Relaxed crystal structures

Bi2Sn2Se5 (P-3m1), relaxed in HSE06+D3:
{"group": "P-3m1", "cell": {"a": 4.13, "c": 16.268}, "sites": [["Bi", "2c", 0, 0, 0.3306], ["Sn", "2d", "1/3", "2/3", 0.1076], ["Se", "1a", 0, 0, 0], ["Se", "2d", "1/3", "2/3", 0.4238], ["Se", "2d", "1/3", "2/3", 0.787]]}
